Relaxed structures: I4/mmm In(101) on Cmce Ga(100)

7 cells of In(101) on 2 of Ga(100), with [12-1] along [01-1]; the film is strained by +1.9% and −0.2% in the plane and −1.2% along its normal. The learned potential PET-MAD placed the film on the substrate, for up to three pairs of terminations. DFT then relaxed up to 6 Å on each side of the interface, with the rest of the substrate held and the rest of the film rigid, and the same atoms of each slab alone.

The interface (Ga48In35), relaxed in r2SCAN+rVV10:
83
Lattice="4.4828 7.5639 0 -4.4828 7.5639 0 0 0 38.4" pbc="T T F"
Ga -0.219 2.523 7.051
Ga 0.223 5.031 7.058
Ga -2.021 6.302 7.057
Ga 2.462 6.302 7.057
Ga -2.462 8.813 7.057
Ga 2.021 8.813 7.057
Ga -0.219 10.086 7.051
Ga 0.223 12.595 7.058
Ga 0.451 1.16 9.307
Ga -2.688 4.936 9.313
Ga 1.794 4.936 9.313
Ga -0.444 6.408 9.303
Ga 0.451 8.724 9.307
Ga -1.79 10.186 9.303
Ga 2.692 10.186 9.303
Ga -0.444 13.972 9.303
Ga -0.377 2.603 11.525
Ga 0.377 4.961 11.525
Ga -1.864 6.385 11.525
Ga 2.619 6.385 11.525
Ga -2.619 8.743 11.525
Ga 1.864 8.743 11.525
Ga -0.377 10.167 11.525
Ga 0.377 12.525 11.525
Ga 0.351 1.175 13.72
Ga -2.593 4.959 13.73
Ga 1.888 4.963 13.722
Ga -0.356 6.394 13.715
Ga 0.344 8.75 13.732
Ga -1.89 10.171 13.726
Ga 2.585 10.164 13.723
Ga -0.355 13.947 13.729
Ga -0.428 2.601 15.932
Ga 0.395 4.945 15.922
Ga -1.832 6.4 15.959
Ga 2.655 6.398 15.952
Ga -2.668 8.73 15.965
Ga 1.809 8.725 15.957
Ga -0.419 10.176 15.955
Ga 0.406 12.514 15.954
Ga 0.299 1.266 18.235
Ga -2.569 5.015 18.211
Ga 1.913 4.987 18.178
Ga -0.316 6.296 18.205
Ga -1.933 10.129 18.203
Ga 2.534 10.139 18.216
Ga 0.288 8.759 18.263
Ga -0.315 13.911 18.252
In 0.052 3.534 20.486
In 2.582 5.797 20.843
In 1.912 8.927 20.824
In -1.14 10.015 20.903
In 1.184 12.24 20.944
In -0.731 6.762 20.97
In -3.761 7.905 20.952
In -0.756 1.913 23.393
In 1.772 4.013 23.372
In -1.368 5.046 23.487
In 1.168 7.305 23.514
In 0.531 10.557 23.545
In -2.03 8.385 23.565
In -0.159 13.79 23.562
In 0.894 2.43 26.201
In 0.254 5.672 26.201
In -2.948 6.753 26.201
In 2.816 7.833 26.201
In -0.386 8.914 26.201
In 2.175 11.075 26.201
In -1.027 12.155 26.201
In 0.228 0.617 28.793
In -0.412 3.858 28.793
In 2.15 6.02 28.793
In -1.052 7.1 28.793
In 1.509 9.261 28.793
In -1.693 10.342 28.793
In 0.869 12.503 28.793
In -1.079 2.057 31.48
In 1.483 4.218 31.48
In -1.719 5.298 31.48
In 0.842 7.46 31.48
In -2.36 8.54 31.48
In 0.202 10.701 31.48
In -0.439 13.943 31.48

The strained slab of I4/mmm In(101) alone (In35), relaxed in r2SCAN+rVV10:
35
Lattice="4.4828 7.5639 0 -4.4828 7.5639 0 0 0 24" pbc="T T F"
In -0.265 3.418 6.74
In 2.297 5.58 6.74
In -0.904 6.66 6.739
In -4.107 7.741 6.74
In 1.656 8.822 6.74
In -1.547 9.902 6.738
In 1.016 12.065 6.737
In -0.95 1.751 9.368
In 1.612 3.913 9.368
In -1.592 4.993 9.367
In 0.97 7.154 9.368
In -2.229 8.236 9.368
In 0.331 10.397 9.367
In -0.309 13.639 9.368
In 0.987 2.168 11.989
In 0.347 5.41 11.989
In -2.855 6.491 11.989
In 2.908 7.571 11.989
In -0.294 8.652 11.989
In 2.268 10.813 11.989
In -0.934 11.893 11.989
In -0.319 3.597 14.581
In 2.242 5.758 14.581
In -0.96 6.838 14.581
In -4.162 7.919 14.581
In 1.602 8.999 14.581
In -1.6 10.08 14.581
In 0.961 12.241 14.581
In -0.986 1.795 17.268
In 1.575 3.956 17.268
In -1.627 5.037 17.268
In 0.935 7.198 17.268
In -2.267 8.278 17.268
In 0.295 10.44 17.268
In -0.346 13.681 17.268
